Relaxed structures from a DFT study of interstitial H at the prismatic stacking fault on (11-20) in AlN (P63mc)

They can include metastable forms and reference structures, such as a clean host or a free molecule. Learned potentials proposed many of the starting structures, and made any amorphous part.

A guest at one site (Al120HN120, charge +1), relaxed in r2SCAN:
241
Lattice="9.9579 0 0 0 10.7633 0 -2.4895 0 23.4933" pbc="T T T"
Al 0.012 0.897 0.714
N 3.091 0.897 0.715
Al 4.991 0.897 0.715
N 8.07 0.897 0.716
N 0.602 4.485 0.718
Al 2.502 4.485 0.717
N 5.581 4.485 0.718
Al 7.481 4.485 0.717
Al 0.012 6.278 0.717
N 3.091 6.279 0.717
Al 4.991 6.278 0.716
N 8.07 6.279 0.718
N 0.602 9.867 0.717
Al 2.502 9.867 0.715
N 5.581 9.867 0.717
Al 7.481 9.867 0.716
N 0.601 1.794 2.27
Al 2.501 1.794 2.265
N 5.58 1.794 2.27
Al 7.48 1.794 2.267
Al 0.012 3.587 2.269
N 3.09 3.588 2.272
Al 4.991 3.587 2.268
N 8.07 3.588 2.272
N 0.601 7.175 2.272
Al 2.501 7.176 2.268
N 5.58 7.175 2.272
Al 7.48 7.175 2.268
Al 0.011 8.968 2.268
N 3.09 8.969 2.27
Al 4.99 8.968 2.267
N 8.07 8.969 2.271
Al 0.01 0.895 3.816
N 3.09 0.897 3.822
Al 4.989 0.895 3.817
N 8.068 0.897 3.824
N 0.6 4.483 3.828
Al 2.5 4.485 3.82
N 5.579 4.483 3.826
Al 7.479 4.485 3.821
Al 0.01 6.276 3.82
N 3.089 6.279 3.825
Al 4.989 6.276 3.819
N 8.068 6.279 3.825
N 0.6 9.865 3.827
Al 2.5 9.867 3.818
N 5.579 9.864 3.825
Al 7.478 9.867 3.818
N 0.599 1.791 5.376
Al 2.5 1.797 5.367
N 5.577 1.79 5.377
Al 7.476 1.796 5.369
Al 0.009 3.585 5.375
N 3.088 3.59 5.381
Al 4.988 3.585 5.373
N 8.067 3.589 5.383
N 0.598 7.171 5.382
Al 2.498 7.176 5.372
N 5.577 7.171 5.38
Al 7.476 7.175 5.372
Al 0.008 8.964 5.371
N 3.086 8.971 5.38
Al 4.987 8.965 5.37
N 8.067 8.97 5.38
Al 0.004 0.887 6.91
N 3.086 0.904 6.927
Al 4.984 0.887 6.917
N 8.065 0.902 6.931
N 0.596 4.471 6.944
Al 2.495 4.493 6.924
N 5.575 4.474 6.935
Al 7.474 4.491 6.926
Al 0.004 6.263 6.92
N 3.084 6.285 6.933
Al 4.984 6.265 6.921
N 8.065 6.284 6.934
N 0.595 9.857 6.94
Al 2.495 9.877 6.918
N 5.573 9.856 6.934
Al 7.471 9.875 6.916
N 0.6 1.767 8.482
Al 2.499 1.813 8.472
N 5.587 1.786 8.475
Al 7.473 1.817 8.474
Al 0.007 3.559 8.493
N 3.088 3.595 8.487
Al 4.983 3.567 8.484
N 8.074 3.594 8.492
N 0.601 7.165 8.485
Al 2.495 7.193 8.48
N 5.577 7.166 8.481
Al 7.468 7.191 8.479
Al 0.003 8.937 8.47
Al 4.972 8.941 8.473
N 3.079 8.978 8.484
N 8.072 8.976 8.482
Al -0.026 0.84 9.955
Al 5.005 0.89 9.988
N 8.057 0.935 10.004
N 3.118 0.952 9.986
N 0.604 4.409 10.037
N 5.579 4.421 10.013
Al 2.507 4.495 10.007
Al 7.474 4.489 10.008
Al 0.004 6.263 9.99
N 3.089 6.347 10.01
Al 4.987 6.276 10.004
N 8.069 6.345 10.011
N 0.603 9.795 10.044
N 5.561 9.793 10.007
Al 2.523 9.875 10.007
Al 7.437 9.861 9.978
H 0.843 2.294 11.364
N 0.71 1.316 11.664
Al -0.097 9.507 11.718
Al 2.609 0.923 11.794
Al 7.469 0.887 11.804
N 5.578 0.954 11.81
N 3.087 4.428 11.816
N 8.067 4.432 11.818
Al -0.008 4.542 11.838
Al 4.988 4.492 11.815
Al 2.502 6.285 11.81
N 5.575 6.348 11.812
Al 7.466 6.279 11.814
N 0.593 6.393 11.801
N 3.079 9.826 11.818
N 8.051 9.769 11.794
Al 4.985 9.866 11.813
N 3.106 1.8 13.344
Al 4.997 1.822 13.344
N 8.079 1.775 13.321
N 5.585 3.6 13.339
Al 7.472 3.572 13.337
N 3.082 7.176 13.338
Al 4.975 7.195 13.339
N 8.07 7.168 13.342
N 0.595 8.985 13.32
Al 2.498 8.957 13.339
N 5.567 8.98 13.338
Al -0.004 1.855 13.365
N 0.601 3.63 13.35
Al 2.503 3.585 13.35
Al 0.002 7.176 13.371
Al 7.447 8.938 13.355
N 0.6 0.909 14.859
Al 2.504 0.894 14.894
N 5.577 0.906 14.888
Al 7.471 0.887 14.897
Al 0.002 4.505 14.917
N 3.089 4.486 14.896
Al 4.987 4.497 14.901
N 8.064 4.476 14.89
N 0.6 6.291 14.903
Al 2.501 6.275 14.904
N 5.571 6.29 14.889
Al 7.466 6.267 14.903
Al -0.005 9.884 14.888
N 3.078 9.864 14.886
Al 4.978 9.879 14.901
N 8.06 9.859 14.881
Al 0.011 1.799 16.446
N 3.086 1.794 16.438
N 8.07 1.791 16.433
N 0.6 3.59 16.444
N 5.578 3.591 16.442
N 3.086 7.18 16.444
N 8.065 7.175 16.441
N 0.594 8.981 16.428
Al 2.496 8.972 16.45
N 5.575 8.976 16.439
Al 4.987 1.799 16.45
Al 2.501 3.59 16.453
Al 7.476 3.585 16.452
Al 0.005 7.186 16.459
Al 4.986 7.182 16.452
Al 7.474 8.968 16.451
N 0.6 0.899 17.988
Al 2.5 0.898 18.001
N 5.579 0.9 17.994
Al 7.478 0.897 18
N -1.889 4.485 17.996
Al 0.01 4.488 18.006
N 3.089 4.487 17.998
Al 4.989 4.488 18.004
N 0.599 6.283 17.997
Al 2.5 6.281 18.005
N 5.578 6.282 17.996
Al 7.477 6.278 18.004
N -1.89 9.867 17.993
Al 0.009 9.87 17.999
N 3.088 9.868 17.994
Al 4.988 9.87 18.002
N -1.888 1.795 19.546
N 3.09 1.795 19.547
N 0.601 3.589 19.55
N 5.58 3.589 19.55
N -1.889 7.177 19.549
N 0.6 8.972 19.544
N 5.58 8.971 19.548
Al 0.012 1.796 19.551
Al 4.99 1.796 19.554
Al 2.501 3.589 19.556
Al 7.48 3.588 19.555
Al 0.011 7.178 19.557
N 3.09 7.178 19.55
Al 4.99 7.178 19.555
Al 2.501 8.971 19.554
Al 7.479 8.97 19.554
N 0.602 0.898 21.099
Al 2.502 0.898 21.105
N 5.581 0.898 21.102
Al 7.481 0.898 21.104
N -1.888 4.486 21.103
Al 0.012 4.486 21.107
N 3.091 4.486 21.104
Al 4.991 4.486 21.107
N 0.602 6.28 21.103
Al 2.502 6.28 21.107
N 5.581 6.28 21.103
Al 7.48 6.279 21.107
N -1.888 9.867 21.102
Al 0.012 9.868 21.104
N 3.091 9.868 21.102
Al 4.991 9.868 21.106
N -1.887 1.795 22.655
Al 0.012 1.795 22.656
N 3.092 1.795 22.656
Al 4.991 1.795 22.657
N 0.602 3.588 22.657
Al 2.502 3.588 22.658
N 5.581 3.588 22.657
Al 7.481 3.588 22.658
N -1.887 7.176 22.657
Al 0.012 7.177 22.658
N 3.092 7.177 22.657
Al 4.991 7.177 22.658
N 0.602 8.97 22.655
Al 2.502 8.97 22.657
N 5.581 8.97 22.656
Al 7.481 8.97 22.657

A guest at one site (Al120HN120, charge +1), relaxed in r2SCAN:
241
Lattice="9.9579 0 0 0 10.7633 0 -2.4895 0 23.4933" pbc="T T T"
Al 0.011 0.896 0.718
N 3.09 0.896 0.719
Al 4.99 0.896 0.715
N 8.069 0.897 0.72
N 0.601 4.484 0.717
Al 2.501 4.484 0.714
N 5.58 4.484 0.718
Al 7.479 4.485 0.714
Al 0.011 6.278 0.713
N 3.09 6.278 0.716
Al 4.99 6.278 0.713
N 8.069 6.278 0.718
N 0.601 9.866 0.72
Al 2.501 9.866 0.715
N 5.58 9.866 0.718
Al 7.48 9.867 0.716
N 0.599 1.792 2.279
Al 2.499 1.793 2.268
N 5.578 1.792 2.274
Al 7.478 1.794 2.268
Al 0.009 3.586 2.263
N 3.089 3.586 2.27
Al 4.989 3.586 2.265
N 8.068 3.587 2.272
N 0.6 7.175 2.271
Al 2.5 7.174 2.264
N 5.579 7.174 2.271
Al 7.479 7.176 2.266
Al 0.011 8.968 2.268
N 3.089 8.968 2.272
Al 4.989 8.968 2.266
N 8.069 8.97 2.274
Al 0.007 0.893 3.826
N 3.085 0.895 3.828
Al 4.986 0.894 3.819
N 8.066 0.897 3.83
N 0.598 4.48 3.823
Al 2.499 4.482 3.816
N 5.577 4.482 3.825
Al 7.476 4.486 3.816
Al 0.009 6.276 3.814
N 3.088 6.276 3.823
Al 4.988 6.276 3.817
N 8.068 6.279 3.826
N 0.599 9.865 3.831
Al 2.499 9.865 3.819
N 5.577 9.864 3.826
Al 7.477 9.867 3.82
N 0.589 1.779 5.402
Al 2.492 1.789 5.374
N 5.573 1.787 5.383
Al 7.472 1.795 5.373
Al 0.004 3.575 5.358
N 3.085 3.581 5.377
Al 4.984 3.581 5.368
N 8.063 3.589 5.38
N 0.599 7.174 5.377
Al 2.501 7.174 5.368
N 5.577 7.173 5.379
Al 7.475 7.181 5.369
Al 0.011 8.966 5.372
N 3.086 8.969 5.381
Al 4.987 8.965 5.369
N 8.07 8.975 5.386
Al -0.009 0.876 6.948
N 3.07 0.897 6.94
Al 4.973 0.884 6.921
N 8.057 0.907 6.948
N 0.604 4.477 6.907
Al 2.504 4.488 6.915
N 5.568 4.474 6.931
Al 7.462 4.502 6.914
Al 0.001 6.258 6.901
N 3.089 6.277 6.925
Al 4.986 6.268 6.919
N 8.063 6.291 6.931
Al 2.502 9.863 6.928
N 5.579 9.859 6.93
Al 7.472 9.877 6.923
N 0.596 9.845 6.962
Al 0.003 3.607 8.43
Al -0.007 8.861 8.447
N 0.583 1.792 8.522
Al 2.495 1.805 8.491
N 5.562 1.788 8.477
Al 7.437 1.839 8.464
N 3.077 3.588 8.485
Al 4.971 3.571 8.482
N 8.071 3.607 8.473
N 0.605 7.11 8.477
Al 2.505 7.172 8.476
N 5.585 7.159 8.485
Al 7.47 7.191 8.49
N 3.12 8.95 8.47
Al 5.008 8.94 8.474
N 8.077 8.987 8.499
H 0.682 10.553 9.529
N 3.092 0.929 10.001
Al 4.99 0.903 10.009
N 8.026 1.052 10.05
N 0.581 4.339 10.037
N 5.576 4.413 10.009
Al 2.5 4.468 10.019
Al 7.468 4.488 10.007
Al 0 6.241 10.008
N 3.084 6.325 10.006
Al 4.985 6.266 10.006
N 8.072 6.334 10.009
N 0.703 9.645 10.013
Al 2.635 9.809 10.028
N 5.585 9.817 10.006
Al 7.479 9.899 10.008
Al -0.158 1.487 10.181
Al 2.522 0.893 11.805
N 0.601 1.004 11.786
N 5.555 0.965 11.822
N 3.09 4.413 11.815
N 8.066 4.416 11.813
Al 4.987 4.485 11.819
N 0.606 6.338 11.797
Al 2.505 6.268 11.816
N 5.577 6.341 11.808
Al 7.471 6.276 11.814
N 3.114 9.805 11.831
N 8.073 9.833 11.798
Al -0.003 9.927 11.791
Al 5.006 9.874 11.829
Al 7.427 0.902 11.856
Al -0.001 4.507 11.851
N 3.077 1.783 13.337
N 8.07 1.79 13.348
N 0.599 3.601 13.35
Al 2.493 3.569 13.346
N 5.575 3.597 13.343
Al 7.465 3.573 13.347
Al 0.009 7.213 13.321
N 3.089 7.169 13.334
Al 4.985 7.199 13.336
N 8.076 7.173 13.326
Al 2.494 8.948 13.343
N 0.598 9.009 13.301
N 5.593 8.979 13.339
Al 7.483 8.952 13.332
Al 0.002 1.829 13.369
Al 4.968 1.822 13.352
N 0.597 0.906 14.888
Al 2.496 0.886 14.902
N 5.572 0.907 14.891
Al 7.469 0.889 14.909
Al 0.003 4.507 14.906
N 3.084 4.48 14.89
Al 4.983 4.5 14.901
N 8.063 4.484 14.889
N 0.595 6.301 14.875
Al 2.495 6.273 14.897
N 5.576 6.291 14.885
Al 7.474 6.277 14.893
Al 0.005 9.878 14.891
N 3.085 9.858 14.888
Al 4.986 9.876 14.899
N 8.066 9.862 14.882
N 3.086 1.794 16.441
N 8.066 1.796 16.443
N 0.597 3.595 16.441
N 5.576 3.593 16.441
Al 0.008 7.183 16.444
N 3.088 7.175 16.439
Al 4.988 7.181 16.447
N 8.067 7.177 16.437
N 0.598 8.976 16.432
Al 2.499 8.968 16.449
N 5.578 8.975 16.441
Al 7.477 8.969 16.446
Al 0.008 1.801 16.453
Al 4.986 1.8 16.453
Al 2.498 3.589 16.451
Al 7.476 3.59 16.45
N 0.6 0.9 17.996
Al 2.499 0.897 18.002
N 5.578 0.9 17.997
Al 7.478 0.898 18.004
N -1.89 4.487 17.997
Al 0.009 4.49 18.003
N 3.089 4.486 17.997
Al 4.989 4.489 18.002
N 0.599 6.283 17.991
Al 2.5 6.28 18
N 5.579 6.282 17.994
Al 7.478 6.281 17.999
N -1.89 9.868 17.993
Al 0.01 9.87 17.997
N 3.089 9.867 17.995
Al 4.989 9.869 18.001
N 0.6 3.59 19.549
N 5.579 3.59 19.55
N -1.889 7.177 19.548
N 3.09 7.177 19.549
N 0.6 8.972 19.546
N 5.58 8.971 19.549
N -1.889 1.796 19.551
Al 0.011 1.796 19.554
N 3.09 1.795 19.55
Al 4.99 1.796 19.555
Al 2.5 3.589 19.553
Al 7.479 3.589 19.553
Al 0.011 7.178 19.55
Al 4.99 7.178 19.552
Al 2.5 8.97 19.552
Al 7.48 8.971 19.552
N 0.601 0.898 21.104
Al 2.501 0.897 21.105
N 5.58 0.898 21.105
Al 7.48 0.898 21.106
N -1.888 4.486 21.104
Al 0.011 4.486 21.104
N 3.091 4.486 21.104
Al 4.99 4.486 21.105
N 0.601 6.28 21.101
Al 2.501 6.279 21.103
N 5.58 6.28 21.103
Al 7.48 6.28 21.103
N -1.888 9.867 21.103
Al 0.011 9.868 21.103
N 3.091 9.867 21.103
Al 4.991 9.868 21.105
N -1.889 1.794 22.66
Al 0.011 1.794 22.657
N 3.091 1.794 22.658
Al 4.99 1.794 22.658
N 0.601 3.588 22.657
Al 2.501 3.588 22.656
N 5.58 3.588 22.657
Al 7.48 3.588 22.656
N -1.888 7.176 22.657
Al 0.012 7.176 22.655
N 3.091 7.176 22.657
Al 4.99 7.176 22.656
N 0.601 8.97 22.657
Al 2.501 8.969 22.656
N 5.58 8.97 22.658
Al 7.48 8.97 22.656

A guest at one site (Al120HN120, charge +1), relaxed in r2SCAN:
241
Lattice="9.9579 0 0 0 10.7633 0 -2.4895 0 23.4933" pbc="T T T"
Al -0.055 0.898 0.718
N 2.824 0.899 0.717
H 3.834 0.905 0.714
Al 5.811 0.897 0.718
N 7.9 0.898 0.718
N 0.597 4.488 0.718
Al 2.495 4.484 0.718
N 5.568 4.478 0.717
Al 7.467 4.499 0.718
Al 0.006 6.284 0.718
N 3.086 6.274 0.718
Al 4.984 6.279 0.718
N 8.061 6.287 0.718
Al 7.547 9.741 0.718
Al 2.415 9.812 0.718
N 5.633 9.834 0.718
N 0.517 9.863 0.718
N 0.516 1.795 2.275
Al 2.414 1.822 2.322
N 5.633 1.809 2.299
Al 0.005 3.619 2.28
N 3.075 3.576 2.273
Al 4.979 3.587 2.273
N 8.074 3.627 2.28
N 0.601 7.17 2.274
Al 2.5 7.167 2.276
N 5.57 7.177 2.272
Al 7.468 7.159 2.288
N 8.075 8.948 2.302
Al 0.005 8.952 2.3
N 3.076 8.975 2.259
Al 4.98 8.971 2.274
Al 7.547 1.857 2.384
N 3.077 0.906 3.815
Al 4.981 0.896 3.829
N 0.603 4.485 3.831
Al 2.501 4.491 3.839
N 5.57 4.483 3.823
Al 7.469 4.502 3.848
Al 0.011 6.279 3.838
N 3.088 6.282 3.826
Al 4.985 6.28 3.833
N 8.067 6.282 3.836
N 0.6 9.863 3.83
Al 2.498 9.866 3.832
N 5.57 9.868 3.82
Al 7.468 9.86 3.847
Al 0.006 0.885 3.861
N 8.075 0.886 3.863
N 0.604 1.793 5.388
Al 2.502 1.8 5.396
N 5.572 1.789 5.379
Al 7.471 1.797 5.413
Al 0.01 3.586 5.39
N 3.089 3.592 5.382
Al 4.987 3.587 5.388
N 8.065 3.588 5.382
N 0.6 7.174 5.383
Al 2.5 7.18 5.388
N 5.578 7.174 5.38
Al 7.477 7.18 5.394
Al 0.01 8.964 5.395
N 3.089 8.975 5.377
Al 4.988 8.967 5.387
N 8.067 8.972 5.388
Al 0.011 0.887 6.945
N 3.091 0.904 6.934
Al 4.987 0.886 6.94
N 8.07 0.904 6.945
N 0.6 4.477 6.935
Al 2.499 4.497 6.939
N 5.58 4.477 6.932
Al 7.478 4.496 6.942
Al 0.01 6.269 6.94
N 3.09 6.288 6.933
Al 4.988 6.269 6.937
N 8.07 6.286 6.936
N 0.601 9.86 6.936
Al 2.499 9.876 6.938
N 5.58 9.859 6.932
Al 7.478 9.876 6.944
N 0.611 1.786 8.487
Al 2.503 1.817 8.497
N 5.589 1.786 8.483
Al 7.48 1.817 8.502
Al 0.013 3.567 8.497
N 3.1 3.597 8.483
Al 4.991 3.567 8.495
N 8.079 3.597 8.485
N 0.611 7.167 8.484
Al 2.502 7.198 8.495
N 5.589 7.167 8.483
Al 7.481 7.198 8.497
Al 0.013 8.947 8.497
Al 4.991 8.947 8.494
N 3.1 8.978 8.482
N 8.079 8.977 8.486
Al 0.022 0.894 10.015
Al 5 0.894 10.012
N 3.105 0.959 10.01
N 8.084 0.96 10.014
N 0.615 4.423 10.011
N 5.594 4.423 10.009
Al 2.511 4.488 10.013
Al 7.489 4.489 10.014
Al 0.021 6.276 10.013
N 3.104 6.342 10.01
Al 5 6.276 10.012
N 8.083 6.341 10.011
N 0.615 9.804 10.011
N 5.594 9.804 10.009
Al 2.511 9.869 10.012
Al 7.489 9.869 10.015
Al 2.511 0.894 11.815
Al 7.49 0.894 11.816
N 0.616 0.959 11.814
N 5.594 0.96 11.812
N 3.105 4.422 11.813
N 8.084 4.422 11.813
Al 0.022 4.488 11.815
Al 5 4.488 11.814
N 0.615 6.342 11.813
Al 2.511 6.276 11.815
N 5.594 6.342 11.812
Al 7.49 6.276 11.815
N 3.105 9.803 11.813
N 8.084 9.803 11.814
Al 0.022 9.869 11.816
Al 5 9.869 11.814
Al 0.015 1.816 13.332
N 3.102 1.786 13.339
Al 4.993 1.816 13.329
N 8.081 1.786 13.339
N 0.612 3.597 13.34
Al 2.504 3.566 13.332
N 5.591 3.596 13.339
Al 7.483 3.566 13.332
Al 0.015 7.198 13.332
N 3.102 7.167 13.34
Al 4.993 7.198 13.331
N 8.081 7.167 13.34
Al 2.504 8.947 13.332
Al 7.483 8.947 13.332
N 0.612 8.978 13.341
N 5.591 8.978 13.338
N 0.604 0.904 14.889
Al 2.502 0.887 14.888
N 5.583 0.904 14.885
Al 7.481 0.887 14.886
Al 0.012 4.495 14.888
N 3.093 4.477 14.889
Al 4.991 4.495 14.886
N 8.072 4.478 14.888
N 0.604 6.286 14.889
Al 2.502 6.269 14.888
N 5.583 6.286 14.887
Al 7.481 6.269 14.888
Al 0.013 9.877 14.889
N 3.093 9.859 14.889
Al 4.991 9.876 14.886
N 8.072 9.859 14.888
Al 0.013 1.797 16.435
N 3.092 1.792 16.441
Al 4.991 1.797 16.429
N 8.072 1.793 16.438
N 0.603 3.591 16.441
Al 2.502 3.586 16.437
N 5.582 3.59 16.439
Al 7.481 3.586 16.435
Al 0.013 7.178 16.437
N 3.092 7.173 16.441
Al 4.992 7.178 16.434
N 8.071 7.173 16.44
N 0.603 8.972 16.442
Al 2.502 8.966 16.437
N 5.582 8.971 16.438
Al 7.481 8.966 16.435
N 0.601 0.897 17.995
Al 2.499 0.895 17.986
N 5.58 0.897 17.984
Al 7.481 0.896 17.981
N -1.889 4.484 17.994
Al 0.011 4.488 17.987
N 3.091 4.484 17.996
Al 4.99 4.487 17.984
N 0.601 6.281 17.997
Al 2.5 6.278 17.989
N 5.58 6.279 17.993
Al 7.48 6.277 17.987
N -1.888 9.866 17.994
Al 0.011 9.867 17.988
N 3.09 9.866 17.997
Al 4.989 9.867 17.982
N -1.886 1.795 19.542
Al 0.013 1.797 19.533
Al 4.981 1.795 19.516
N 0.599 3.589 19.548
Al 2.497 3.589 19.54
N 5.576 3.586 19.547
Al 7.478 3.588 19.538
N -1.89 7.176 19.546
Al 0.01 7.178 19.541
N 3.088 7.176 19.549
Al 4.987 7.178 19.534
Al 2.498 8.969 19.541
N 5.577 8.97 19.542
Al 7.478 8.966 19.534
N 3.083 1.792 19.551
N 0.6 8.973 19.552
N 0.587 0.905 21.114
Al 2.491 0.897 21.099
N 5.585 0.885 21.065
Al 7.474 0.885 21.067
N -1.887 4.486 21.097
Al 0.011 4.49 21.089
N 3.081 4.484 21.105
Al 4.979 4.501 21.08
N 0.598 6.281 21.102
Al 2.495 6.281 21.095
N 5.578 6.281 21.093
Al 7.479 6.279 21.09
N -1.889 9.864 21.098
Al 0.008 9.866 21.096
N 3.08 9.869 21.109
Al 4.979 9.859 21.082
Al 5.057 1.857 22.544
Al -0.076 1.822 22.606
N 3.143 1.809 22.63
N 5.584 3.627 22.649
Al 7.473 3.619 22.649
Al 4.979 7.158 22.641
N 5.585 8.948 22.627
Al 7.474 8.952 22.628
N -1.974 1.795 22.654
N 0.585 3.576 22.656
Al 2.49 3.587 22.655
N -1.889 7.17 22.655
Al 0.01 7.167 22.652
N 3.08 7.177 22.657
N 0.586 8.975 22.669
Al 2.491 8.972 22.655

A guest at one site (Al120HN120, charge +1), relaxed in r2SCAN:
241
Lattice="9.9579 0 0 0 10.7633 0 -2.4895 0 23.4933" pbc="T T T"
N 3.126 0.848 0.629
Al -0.018 0.894 0.711
Al 5.14 0.916 0.749
N 8.043 0.899 0.719
N 0.595 4.488 0.714
Al 2.49 4.502 0.715
N 5.573 4.487 0.72
Al 7.474 4.49 0.721
Al 0.002 6.284 0.719
N 3.084 6.287 0.72
Al 4.986 6.282 0.721
N 8.062 6.282 0.718
N 0.566 9.86 0.726
N 5.579 9.867 0.726
Al 7.483 9.852 0.722
Al 2.42 9.742 0.77
N 0.617 1.779 2.248
N 3.091 3.569 2.25
Al 2.494 1.804 2.294
N 5.589 1.806 2.296
Al 7.495 1.803 2.291
Al 0.013 3.59 2.268
Al 4.996 3.599 2.277
N 8.074 3.588 2.27
N 0.597 7.171 2.274
Al 2.494 7.152 2.291
N 5.574 7.172 2.275
Al 7.473 7.168 2.279
N 3.087 8.95 2.294
Al -0.014 8.955 2.294
Al 4.993 8.962 2.285
N 8.057 8.965 2.278
Al 0.015 0.886 3.83
N 3.094 0.886 3.797
Al 4.998 0.889 3.843
N 8.077 0.895 3.825
N 0.605 4.473 3.818
Al 2.502 4.474 3.831
N 5.581 4.481 3.826
Al 7.482 4.483 3.833
Al 0.009 6.269 3.833
N 3.092 6.263 3.828
Al 4.992 6.274 3.835
N 8.069 6.275 3.826
N 0.6 9.858 3.826
Al 2.495 9.853 3.846
N 5.578 9.863 3.828
Al 7.478 9.864 3.837
N 0.607 1.784 5.371
Al 2.505 1.79 5.382
N 5.583 1.786 5.382
Al 7.485 1.793 5.388
Al 0.014 3.579 5.383
N 3.095 3.579 5.373
Al 4.996 3.581 5.386
N 8.073 3.586 5.378
N 0.603 7.166 5.378
Al 2.502 7.168 5.388
N 5.581 7.169 5.381
Al 7.482 7.173 5.387
Al 0.011 8.959 5.39
N 3.093 8.964 5.384
Al 4.994 8.961 5.391
N 8.07 8.968 5.381
Al 0.014 0.882 6.934
N 3.095 0.898 6.924
Al 4.994 0.882 6.939
N 8.074 0.901 6.931
N 0.605 4.47 6.928
Al 2.503 4.488 6.934
N 5.584 4.472 6.931
Al 7.482 4.491 6.936
Al 0.013 6.263 6.936
N 3.094 6.279 6.932
Al 4.993 6.264 6.937
N 8.073 6.282 6.932
N 0.605 9.853 6.932
Al 2.502 9.869 6.94
N 5.584 9.855 6.934
Al 7.482 9.872 6.938
N 0.614 1.781 8.478
Al 2.505 1.811 8.49
N 5.592 1.782 8.482
Al 7.485 1.813 8.493
Al 0.016 3.562 8.492
N 3.103 3.592 8.48
Al 4.995 3.563 8.493
N 8.082 3.593 8.482
N 0.613 7.163 8.481
Al 2.505 7.192 8.493
N 5.592 7.163 8.482
Al 7.484 7.194 8.493
Al 0.015 8.943 8.495
Al 4.995 8.944 8.496
N 3.103 8.973 8.484
N 8.082 8.975 8.483
Al 0.024 0.892 10.01
Al 5.002 0.892 10.011
N 3.106 0.956 10.006
N 8.086 0.957 10.009
N 0.617 4.419 10.008
N 5.596 4.419 10.01
Al 2.513 4.484 10.01
Al 7.492 4.485 10.011
Al 0.023 6.273 10.011
N 3.106 6.337 10.009
Al 5.002 6.273 10.011
N 8.085 6.339 10.009
N 0.617 9.801 10.01
N 5.596 9.801 10.011
Al 2.512 9.866 10.013
Al 7.492 9.867 10.013
Al 2.512 0.894 11.813
Al 7.491 0.894 11.814
N 0.616 0.96 11.812
N 5.595 0.96 11.812
N 3.105 4.42 11.812
N 8.085 4.421 11.813
Al 0.023 4.486 11.814
Al 5.001 4.486 11.814
N 0.616 6.34 11.812
Al 2.512 6.274 11.814
N 5.595 6.341 11.813
Al 7.491 6.275 11.814
N 3.106 9.804 11.813
N 8.084 9.804 11.814
Al 0.022 9.869 11.815
Al 5.002 9.869 11.815
Al 0.015 1.816 13.331
N 3.101 1.786 13.339
Al 4.993 1.816 13.332
N 8.081 1.786 13.34
N 0.612 3.597 13.341
Al 2.504 3.566 13.332
N 5.591 3.597 13.341
Al 7.483 3.566 13.332
Al 0.015 7.198 13.331
N 3.101 7.167 13.339
Al 4.993 7.198 13.331
N 8.08 7.167 13.34
Al 2.504 8.948 13.333
Al 7.483 8.948 13.333
N 0.612 8.979 13.341
N 5.591 8.979 13.341
N 0.603 0.906 14.891
Al 2.501 0.889 14.889
N 5.581 0.907 14.89
Al 7.48 0.889 14.889
Al 0.011 4.497 14.888
N 3.092 4.479 14.89
Al 4.99 4.497 14.889
N 8.071 4.479 14.89
N 0.602 6.288 14.89
Al 2.501 6.271 14.889
N 5.581 6.288 14.89
Al 7.48 6.271 14.889
Al 0.011 9.878 14.889
N 3.092 9.861 14.891
Al 4.99 9.878 14.889
N 8.071 9.861 14.891
Al 0.011 1.801 16.437
N 3.09 1.795 16.443
Al 4.99 1.8 16.437
N 8.069 1.795 16.443
N 0.601 3.594 16.444
Al 2.501 3.589 16.438
N 5.579 3.594 16.443
Al 7.479 3.589 16.438
Al 0.011 7.182 16.437
N 3.09 7.177 16.442
Al 4.99 7.182 16.438
N 8.069 7.176 16.443
N 0.6 8.976 16.445
Al 2.501 8.97 16.439
N 5.579 8.976 16.444
Al 7.479 8.97 16.438
N 0.599 0.902 18
Al 2.499 0.9 17.988
N 5.576 0.903 17.998
Al 7.476 0.9 17.989
N -1.891 4.488 17.998
Al 0.008 4.493 17.987
N 3.087 4.489 17.997
Al 4.987 4.491 17.989
N 0.598 6.286 17.999
Al 2.498 6.283 17.99
N 5.577 6.284 17.998
Al 7.476 6.282 17.99
N -1.892 9.871 17.999
Al 0.007 9.873 17.989
N 3.086 9.871 18
Al 4.986 9.872 17.99
Al 0.006 1.803 19.534
Al 4.982 1.802 19.539
Al 2.495 3.597 19.542
Al 7.473 3.594 19.542
Al 0.005 7.187 19.539
Al 4.984 7.182 19.543
Al 2.495 8.975 19.544
Al 7.47 8.973 19.541
N -1.892 1.798 19.553
N 3.081 1.801 19.551
N 0.594 3.595 19.553
N 5.574 3.593 19.551
N -1.894 7.183 19.551
N 3.085 7.183 19.551
N 0.594 8.982 19.556
N 5.571 8.976 19.552
N 0.59 0.911 21.127
Al 2.504 0.907 21.094
N 5.565 0.901 21.101
Al 7.457 0.897 21.086
N -1.895 4.493 21.103
Al 0.003 4.516 21.083
N 3.081 4.492 21.103
Al 4.98 4.494 21.093
N 0.597 6.299 21.102
Al 2.497 6.287 21.096
N 5.572 6.285 21.104
Al 7.47 6.287 21.096
N -1.902 9.872 21.108
Al -0.009 9.869 21.094
N 3.075 9.874 21.111
Al 4.977 9.869 21.097
Al 4.993 1.806 22.644
Al -0.072 1.906 22.569
Al 7.457 8.965 22.646
N -1.925 1.807 22.655
N 3.088 1.802 22.662
N 0.594 3.622 22.65
Al 2.501 3.602 22.653
N 5.564 3.599 22.656
Al 7.452 3.614 22.652
N -1.894 7.181 22.659
Al 0.004 7.175 22.653
N 3.08 7.178 22.661
Al 4.981 7.173 22.655
N 0.589 8.991 22.677
Al 2.504 8.966 22.658
N 5.565 8.971 22.656
H 0.925 0.356 23.261
